Relaxed structures: I-42d MgGeAs2(100) on Cmcm Sr3Sn2O7(100)

1 cell of MgGeAs2(100) on 2 of Sr3Sn2O7(100), with [010] along [010]; the film is strained by +3.1% and −2.6% in the plane and −0.2% along its normal. The learned potential PET-MAD placed the film on the substrate, for up to three pairs of terminations. DFT then relaxed up to 6 Å on each side of the interface, with the rest of the substrate held and the rest of the film rigid, and the same atoms of each slab alone.

The interface (32 As, 16 Ge, 16 Mg, 56 O, 16 Sn and 24 Sr atoms), relaxed in r2SCAN+rVV10:
160
Lattice="0 5.7909 0 -11.4182 0 0 0 0 57.6" pbc="T T F"
O -9.98 1.78 6.994
O -4.271 1.78 6.994
O -7.148 4.007 6.994
O -1.439 4.007 6.994
Sr -7.147 1.554 7.215
Sr -1.438 1.554 7.215
Sr -9.988 4.234 7.216
Sr -4.279 4.234 7.216
O -5.717 0.005 8.738
O -0.008 0.005 8.738
O -8.573 5.782 8.752
O -2.864 5.782 8.752
Sn -9.992 1.437 8.993
Sn -4.283 1.437 8.993
Sn -7.136 4.35 8.993
Sn -1.427 4.35 8.993
O -11.413 2.9 9.303
O -8.558 2.887 9.311
O -5.704 2.9 9.303
O -2.849 2.887 9.311
O -9.997 1.052 11.012
O -4.288 1.052 11.012
Sr -7.137 1.466 11.023
Sr -1.428 1.466 11.023
Sr -9.987 4.325 11.021
Sr -4.278 4.325 11.021
O -7.136 4.738 11.012
O -1.427 4.738 11.012
O -8.564 2.896 12.733
O -5.709 2.896 12.733
O -2.854 2.896 12.733
O 0 2.896 12.733
Sn -9.991 1.442 13.029
Sn -4.282 1.442 13.029
Sn -7.136 4.349 13.029
Sn -1.427 4.349 13.029
O -8.564 0 13.271
O -5.709 0 13.271
O -2.854 0 13.271
O 0 0 13.271
Sr -7.136 1.51 14.844
Sr -1.427 1.51 14.844
Sr -9.991 4.281 14.844
Sr -4.282 4.281 14.844
O -9.991 1.758 15.055
O -4.282 1.758 15.055
O -7.136 4.033 15.055
O -1.427 4.033 15.055
O -7.136 1.137 17.227
O -1.427 1.137 17.227
O -9.991 4.654 17.227
O -4.282 4.654 17.227
Sr -9.991 1.386 17.438
Sr -4.282 1.386 17.438
Sr -7.136 4.405 17.438
Sr -1.427 4.405 17.438
O -8.564 2.896 19.011
O -5.709 2.896 19.011
O -2.854 2.896 19.011
O 0 2.896 19.011
Sn -7.136 1.453 19.253
Sn -1.427 1.453 19.253
Sn -9.991 4.338 19.253
Sn -4.282 4.338 19.253
O -8.564 0 19.549
O -5.709 0 19.549
O -2.854 0 19.549
O 0 0 19.549
Sr -10.056 1.44 21.254
Sr -4.35 1.447 21.255
O -7.096 1.83 21.282
O -1.3 1.827 21.294
O -9.951 3.95 21.268
O -4.24 3.953 21.254
Sr -7.177 4.354 21.266
Sr -1.493 4.368 21.281
O -8.768 0.203 23.006
O -3.039 0.214 22.955
O -5.848 5.598 23.004
O -0.158 5.58 23.085
Sn -7.094 1.457 23.285
Sn -1.391 1.478 23.313
Sn -9.955 4.355 23.266
Sn -4.225 4.361 23.267
O -5.47 2.728 23.515
O -2.579 3.179 23.466
O -11.153 2.732 23.644
O -8.332 3.151 23.557
O -7.217 1.06 25.213
O -1.639 1.117 25.238
Sr -4.097 1.475 25.183
Sr -6.914 4.444 25.168
Sr -1.304 4.479 25.216
Sr -9.669 1.517 25.252
O -4.25 4.582 25.355
O -9.993 4.72 25.453
Ge -9.849 4.563 27.291
Mg -4.09 4.635 27.297
As -8.137 3.108 27.812
As -0.009 0.374 28.019
As -5.482 0.841 28.06
As -2.269 3.103 28.31
Mg -6.794 4.79 29.526
Ge -3.937 1.792 29.634
Mg -9.675 1.853 29.574
Ge -1.136 4.758 29.716
As -2.51 0.428 31.036
As -5.353 3.207 31.074
As -11.052 3.444 31.097
As -8.219 0.416 31.214
Ge -6.778 1.872 32.578
Mg -1.083 1.875 32.577
Ge -9.643 4.769 32.575
Mg -3.918 4.77 32.576
As -8.209 3.323 33.911
As -11.066 0.297 34.06
As -5.353 0.553 34.059
As -2.501 3.322 34.207
Mg -9.627 1.875 35.542
Ge -3.934 1.874 35.541
Mg -6.792 4.771 35.543
Ge -1.069 4.768 35.544
As -2.5 0.428 36.877
As -5.357 3.192 37.026
As -11.062 3.449 37.025
As -8.21 0.427 37.173
Ge -6.778 1.872 38.51
Mg -1.083 1.875 38.509
Ge -9.643 4.769 38.507
Mg -3.918 4.77 38.507
As -8.209 3.323 39.843
As -11.066 0.297 39.992
As -5.353 0.553 39.991
As -2.501 3.322 40.139
Mg -9.627 1.875 41.473
Ge -3.934 1.874 41.473
Mg -6.792 4.771 41.475
Ge -1.069 4.768 41.476
As -2.5 0.428 42.809
As -5.357 3.192 42.958
As -11.062 3.449 42.957
As -8.21 0.427 43.105
Ge -6.778 1.872 44.442
Mg -1.083 1.875 44.441
Ge -9.643 4.769 44.439
Mg -3.918 4.77 44.439
As -5.394 0.487 45.84
As -8.212 3.338 45.805
As -11.047 0.341 45.965
As -2.509 3.281 46.093
Ge -3.984 1.765 47.318
Mg -9.7 2.058 47.534
Mg -6.82 4.844 47.473
Ge -1.055 4.764 47.454
As -2.84 0.15 48.796
As -5.618 2.857 48.837
As -7.492 1.176 48.941
Mg -1.26 2.11 48.91
As -10.905 3.832 49.062
Ge -5.825 1.139 50.604

The strained slab of I-42d MgGeAs2(100) alone (32 As, 16 Ge and 16 Mg atoms), relaxed in r2SCAN+rVV10:
64
Lattice="0 5.7909 0 -11.4182 0 0 0 0 38.4" pbc="T T F"
Ge -10.754 3.905 7.211
Mg -3.803 4.848 8.393
As -5.46 0.883 8.636
As -8.951 4.118 8.725
As -2.156 3.027 8.947
As -10.829 5.764 8.866
Mg -9.584 1.974 10.233
Mg -6.71 4.951 10.211
Ge -3.917 1.792 10.274
Ge -1.047 4.678 10.405
As -2.474 0.391 11.675
As -5.362 3.211 11.725
As -8.208 0.456 11.905
As -11.03 3.392 11.854
Ge -6.772 1.874 13.271
Mg -1.077 1.877 13.269
Ge -9.637 4.771 13.268
Mg -3.912 4.772 13.268
As -8.203 3.325 14.604
As -11.06 0.299 14.752
As -5.348 0.555 14.751
As -2.495 3.324 14.899
Mg -9.621 1.877 16.234
Ge -3.928 1.876 16.234
Mg -6.786 4.773 16.235
Ge -1.063 4.77 16.236
As -2.494 0.43 17.57
As -5.351 3.194 17.718
As -11.057 3.451 17.717
As -8.204 0.429 17.865
Ge -6.772 1.874 19.202
Mg -1.077 1.877 19.201
Ge -9.637 4.771 19.2
Mg -3.912 4.772 19.2
As -8.203 3.325 20.535
As -11.06 0.299 20.684
As -5.348 0.555 20.683
As -2.495 3.324 20.831
Mg -9.621 1.877 22.166
Ge -3.928 1.876 22.166
Mg -6.786 4.773 22.167
Ge -1.063 4.77 22.168
As -2.494 0.43 23.501
As -11.057 3.451 23.649
As -5.351 3.194 23.65
As -8.204 0.429 23.797
Ge -6.772 1.874 25.134
Mg -1.077 1.877 25.133
Ge -9.637 4.771 25.131
Mg -3.912 4.772 25.132
As -5.388 0.489 26.533
As -8.206 3.34 26.497
As -11.041 0.343 26.658
As -2.503 3.283 26.785
Ge -3.978 1.767 28.01
Ge -1.049 4.766 28.146
Mg -9.694 2.06 28.226
Mg -6.815 4.846 28.166
As -2.834 0.152 29.489
As -5.613 2.859 29.53
As -7.487 1.178 29.633
Mg -1.254 2.112 29.602
As -10.899 3.834 29.754
Ge -5.82 1.141 31.297

The interface (32 As, 16 Ge, 16 Mg, 56 O, 16 Sn and 24 Sr atoms), relaxed in r2SCAN+rVV10:
160
Lattice="0 5.7909 0 -11.4182 0 0 0 0 56" pbc="T T F"
O -9.98 1.78 6.564
O -4.271 1.78 6.564
O -7.148 4.007 6.564
O -1.439 4.007 6.564
Sr -7.147 1.554 6.785
Sr -1.438 1.554 6.785
Sr -9.988 4.234 6.786
Sr -4.279 4.234 6.786
O -5.717 0.005 8.308
O -0.008 0.005 8.308
O -8.573 5.782 8.322
O -2.864 5.782 8.322
Sn -9.992 1.437 8.563
Sn -4.283 1.437 8.563
Sn -7.136 4.35 8.564
Sn -1.427 4.35 8.564
O -11.413 2.9 8.873
O -8.558 2.887 8.881
O -5.704 2.9 8.873
O -2.849 2.887 8.881
O -9.997 1.052 10.583
O -4.288 1.052 10.583
Sr -7.137 1.466 10.593
Sr -1.428 1.466 10.593
Sr -9.987 4.325 10.592
Sr -4.278 4.325 10.592
O -7.136 4.738 10.582
O -1.427 4.738 10.582
O -8.564 2.896 12.303
O -5.709 2.896 12.303
O -2.854 2.896 12.303
O 0 2.896 12.303
Sn -9.991 1.442 12.599
Sn -4.282 1.442 12.599
Sn -7.136 4.349 12.599
Sn -1.427 4.349 12.599
O -8.564 0 12.841
O -5.709 0 12.841
O -2.854 0 12.841
O 0 0 12.841
Sr -7.136 1.51 14.414
Sr -1.427 1.51 14.414
Sr -9.991 4.281 14.414
Sr -4.282 4.281 14.414
O -9.991 1.758 14.625
O -4.282 1.758 14.625
O -7.136 4.033 14.625
O -1.427 4.033 14.625
O -7.136 1.137 16.797
O -1.427 1.137 16.797
O -9.991 4.654 16.797
O -4.282 4.654 16.797
Sr -9.991 1.386 17.009
Sr -4.282 1.386 17.009
Sr -7.136 4.405 17.009
Sr -1.427 4.405 17.009
O -8.564 2.896 18.581
O -5.709 2.896 18.581
O -2.854 2.896 18.581
O 0 2.896 18.581
Sn -7.136 1.453 18.824
Sn -1.427 1.453 18.824
Sn -9.991 4.338 18.824
Sn -4.282 4.338 18.824
O -8.564 0 19.119
O -5.709 0 19.119
O -2.854 0 19.119
O 0 0 19.119
Sr -9.909 1.438 20.848
O -1.406 1.844 20.805
O -9.997 3.982 20.846
Sr -7.127 4.326 20.822
Sr -1.339 4.362 20.824
Sr -4.281 1.435 20.866
O -7.146 1.777 20.903
O -4.468 3.988 20.856
O -2.706 5.657 22.515
O -11.221 0.186 22.662
O -8.372 5.537 22.656
O -5.522 0.233 22.809
Sn -1.432 1.505 22.78
Sn -10.002 4.314 22.891
Sn -4.322 4.363 22.853
Sn -7.18 1.42 22.976
O -3.06 2.744 22.965
O -0.222 3.142 23.015
O -8.811 2.663 23.092
O -5.909 3.056 23.288
Sr -1.502 4.572 24.639
O -1.348 1.194 24.782
Sr -10.13 1.311 24.768
Sr -4.179 1.581 24.815
Sr -7.387 4.28 24.851
O -3.934 4.643 24.85
O -7.544 1.072 25.003
O -9.973 4.521 25.051
As -1.189 2.341 26.504
As -4.733 4.919 26.595
Mg -7.266 0.991 26.941
Mg -10.402 3.902 26.944
Ge -2.493 0.582 27.481
Ge -5.548 2.844 27.483
As -7.02 4.594 28.446
As -9.435 1.901 28.524
As -0.859 4.88 28.527
As -3.896 1.858 28.989
Ge -10.925 0.475 30.01
Mg -5.476 0.224 30.113
Ge -8.195 3.28 30.108
Mg -2.285 3.434 30.127
As -9.552 4.779 31.409
As -0.99 1.753 31.558
As -6.696 2.009 31.557
As -3.843 4.778 31.705
Mg -8.134 0.435 33.041
Ge -2.412 0.433 33.042
Mg -10.969 3.33 33.039
Ge -5.277 3.33 33.039
As -3.843 1.883 34.375
As -6.699 4.648 34.524
As -0.987 4.904 34.522
As -9.553 1.882 34.671
Ge -10.986 0.434 36.005
Mg -5.26 0.435 36.005
Ge -8.121 3.328 36.008
Mg -2.425 3.331 36.007
As -9.552 4.779 37.341
As -0.99 1.753 37.49
As -6.696 2.009 37.488
As -3.843 4.778 37.637
Mg -8.134 0.435 38.972
Ge -2.412 0.433 38.974
Mg -10.969 3.33 38.971
Ge -5.277 3.33 38.971
As -3.843 1.883 40.307
As -6.699 4.648 40.456
As -0.987 4.904 40.454
As -9.553 1.882 40.603
Ge -10.986 0.434 41.937
Mg -5.26 0.435 41.937
Ge -8.121 3.328 41.94
Mg -2.425 3.331 41.938
As -9.552 4.779 43.273
As -0.99 1.753 43.422
As -6.696 2.009 43.42
As -3.843 4.778 43.569
Mg -11.11 3.511 44.783
Mg -8.078 0.367 44.934
Ge -2.421 0.386 44.942
Ge -5.247 3.329 44.914
As -9.624 2.058 46.186
As -3.822 1.869 46.338
As -6.626 4.519 46.509
As -0.923 5.04 46.506
Mg -1.595 2.744 47.453
Mg -5.863 0.85 47.674
Ge -11.044 0.935 47.818
Ge -8.398 3.379 47.795
As -9.337 5.484 49.181
As -7.703 1.538 49.398

The strained slab of I-42d MgGeAs2(100) alone (32 As, 16 Ge and 16 Mg atoms), relaxed in r2SCAN+rVV10:
64
Lattice="0 5.7909 0 -11.4182 0 0 0 0 38.4" pbc="T T F"
As -1.967 2.318 7.302
As -3.587 4.188 7.534
Ge -2.643 0.489 8.906
Ge -5.34 2.922 8.867
Mg -0.118 3.029 8.993
Mg -7.31 1.088 9.188
As -6.631 4.615 10.193
As -0.92 5.098 10.224
As -9.516 1.974 10.346
As -3.91 1.807 10.487
Ge -8.116 3.459 11.747
Ge -10.927 0.516 11.772
Mg -2.372 3.463 11.753
Mg -5.383 0.335 11.893
As -9.526 4.868 13.117
As -0.965 1.842 13.266
As -6.67 2.098 13.265
As -3.818 4.867 13.413
Mg -8.109 0.525 14.749
Mg -10.944 3.42 14.748
Ge -5.251 3.419 14.748
Ge -2.386 0.522 14.75
As -3.817 1.973 16.083
As -6.674 4.737 16.232
As -0.961 4.994 16.231
As -9.527 1.971 16.379
Ge -10.96 0.523 17.713
Mg -5.234 0.524 17.713
Ge -8.095 3.417 17.716
Mg -2.4 3.42 17.715
As -9.526 4.868 19.049
As -0.965 1.842 19.198
As -6.67 2.098 19.197
As -3.818 4.867 19.345
Mg -8.109 0.525 20.681
Ge -2.386 0.522 20.682
Mg -10.944 3.42 20.679
Ge -5.251 3.419 20.679
As -3.817 1.973 22.015
As -6.674 4.737 22.164
As -0.961 4.994 22.163
As -9.527 1.971 22.311
Ge -10.96 0.523 23.645
Mg -5.234 0.524 23.645
Ge -8.095 3.417 23.648
Mg -2.4 3.42 23.647
As -9.526 4.868 24.981
As -0.965 1.842 25.13
As -6.67 2.098 25.129
As -3.818 4.867 25.277
Mg -11.085 3.6 26.491
Mg -8.053 0.457 26.643
Ge -5.222 3.418 26.623
Ge -2.395 0.476 26.651
As -9.599 2.148 27.895
As -3.797 1.958 28.046
As -6.601 4.608 28.218
As -0.897 5.129 28.214
Mg -1.569 2.833 29.161
Mg -5.838 0.939 29.383
Ge -11.018 1.025 29.526
Ge -8.372 3.468 29.504
As -9.311 5.573 30.889
As -7.678 1.627 31.107
